Relaxed crystal structures

Ag2ZnSiSe4 (I-4), relaxed in HSE06+D3:
{"group": "I-4", "cell": {"a": 5.905, "c": 10.654}, "sites": [["Ag", "2a", 0, 0, 0], ["Ag", "2c", 0, 0.5, 0.25], ["Zn", "2b", 0, 0, 0.5], ["Si", "2d", 0, 0.5, 0.75], ["Se", "8g", 0.2112, 0.2645, 0.6297]]}

Cu2ZnSiSe4 (I-4), relaxed in HSE06+D3:
{"group": "I-4", "cell": {"a": 5.518, "c": 10.793}, "sites": [["Cu", "2a", 0, 0, 0], ["Cu", "2c", 0, 0.5, 0.25], ["Zn", "2b", 0, 0, 0.5], ["Si", "2d", 0, 0.5, 0.75], ["Se", "8g", 0.2577, 0.236, 0.1295]]}

Ag2ZnGeTe4 (I-4), relaxed in HSE06+D3:
{"group": "I-4", "cell": {"a": 6.26, "c": 11.871}, "sites": [["Ag", "2a", 0, 0, 0], ["Ag", "2c", 0, 0.5, 0.25], ["Zn", "2b", 0, 0, 0.5], ["Ge", "2d", 0, 0.5, 0.75], ["Te", "8g", 0.2298, 0.2546, 0.6247]]}

Cu2ZnGeSe4 (I-4), relaxed in HSE06+D3:
{"group": "I-4", "cell": {"a": 5.555, "c": 10.953}, "sites": [["Cu", "2a", 0, 0, 0], ["Cu", "2c", 0, 0.5, 0.25], ["Zn", "2b", 0, 0, 0.5], ["Ge", "2d", 0, 0.5, 0.75], ["Se", "8g", 0.2499, 0.2433, 0.1262]]}

Ag2ZnSiTe4 (I-4), relaxed in HSE06+D3:
{"group": "I-4", "cell": {"a": 6.247, "c": 11.666}, "sites": [["Ag", "2a", 0, 0, 0], ["Ag", "2c", 0, 0.5, 0.25], ["Zn", "2b", 0, 0, 0.5], ["Si", "2d", 0, 0.5, 0.75], ["Te", "8g", 0.2237, 0.2603, 0.6274]]}

Ag2ZnGeSe4 (I-4), relaxed in HSE06+D3:
{"group": "I-4", "cell": {"a": 5.938, "c": 10.855}, "sites": [["Ag", "2a", 0, 0, 0], ["Ag", "2c", 0, 0.5, 0.25], ["Zn", "2b", 0, 0, 0.5], ["Ge", "2d", 0, 0.5, 0.75], ["Se", "8g", 0.2819, 0.2419, 0.1264]]}

Cu3SiSe4 (I-42m), relaxed in HSE06+D3:
{"group": "I-42m", "cell": {"a": 5.39, "c": 10.93}, "sites": [["Cu", "2a", 0, 0, 0], ["Cu", "4d", 0, 0.5, 0.25], ["Si", "2b", 0, 0, 0.5], ["Se", "8i", 0.2423, 0.2423, 0.3777]]}
